Relaxed surfaces of LiY3S4 (Pm-3m)

Miller indices refer to the conventional cell with roughly a = 5.5 Å. A slab's termination, or an adsorbate's site, needn't be the most stable one. Unless it was free, the lattice is the bulk crystal's, which may come from another functional.

A (100) slab (3 Li, 12 S and 9 Y atoms), relaxed in r2SCAN with the first 8 atoms held:
24
Lattice="5.4888 0 0 0 5.4888 0 0 0 29.0219" pbc="T T F"
S 0 0 13.139
Y 2.744 0 13.139
Y 0 2.744 13.139
S 2.744 2.744 13.139
Li 0 0 15.883
S 2.744 0 15.883
S 0 2.744 15.883
Y 2.744 2.744 15.883
S 0 0 7.523
S 2.744 2.744 7.47
Y 2.744 0 7.812
Y 0 2.744 7.812
Y 2.744 2.744 10.347
S 2.744 0 10.42
S 0 2.744 10.42
Li 0 0 10.486
S 0 0 18.575
Y 2.744 0 18.648
Y 0 2.744 18.648
S 2.744 2.744 18.619
Li 0 0 21.2
Y 2.744 2.744 21.261
S 2.744 0 21.402
S 0 2.744 21.402

A (310) slab (6 Li, 24 S and 18 Y atoms), relaxed in r2SCAN with the first 20 atoms held:
48
Lattice="5.4888 0 0 0 17.357 0 0 0 27.4499" pbc="T T F"
S 0 4.339 11.989
Y 2.744 4.339 11.989
S 0 13.018 11.989
Y 2.744 13.018 11.989
Li 0 1.736 12.857
S 2.744 1.736 12.857
Y 0 10.414 12.857
S 2.744 10.414 12.857
S 0 7.811 13.725
Y 2.744 7.811 13.725
S 0 16.489 13.725
Y 2.744 16.489 13.725
Y 0 5.207 14.593
S 2.744 5.207 14.593
Li 0 13.886 14.593
S 2.744 13.886 14.593
S 0 2.604 15.461
Y 2.744 2.604 15.461
S 0 11.282 15.461
Y 2.744 11.282 15.461
S 2.744 17.205 7.735
Li 0 17.075 8.035
S 0 14.612 8.549
Y 2.744 14.724 8.604
S 2.744 12.084 9.394
Li 0 12.169 9.561
Y 2.744 0.727 10.209
S 0 9.516 10.248
S 0 0.852 10.275
Y 2.744 9.549 10.368
S 2.744 6.924 11.081
Y 0 15.613 11.148
S 2.744 15.597 11.127
Li 0 6.974 11.275
Li 0 8.659 16.146
Y 0 17.338 16.169
S 2.744 8.714 16.281
S 2.744 0.076 16.518
Y 2.744 14.749 17.034
S 0 6.164 17.179
Y 2.744 6.224 17.181
S 0 14.834 17.326
Y 0 12.154 17.895
S 2.744 12.274 18.21
Y 2.744 9.571 18.749
S 0 9.725 19.067
Y 0 7.18 19.532
S 2.744 6.994 19.872
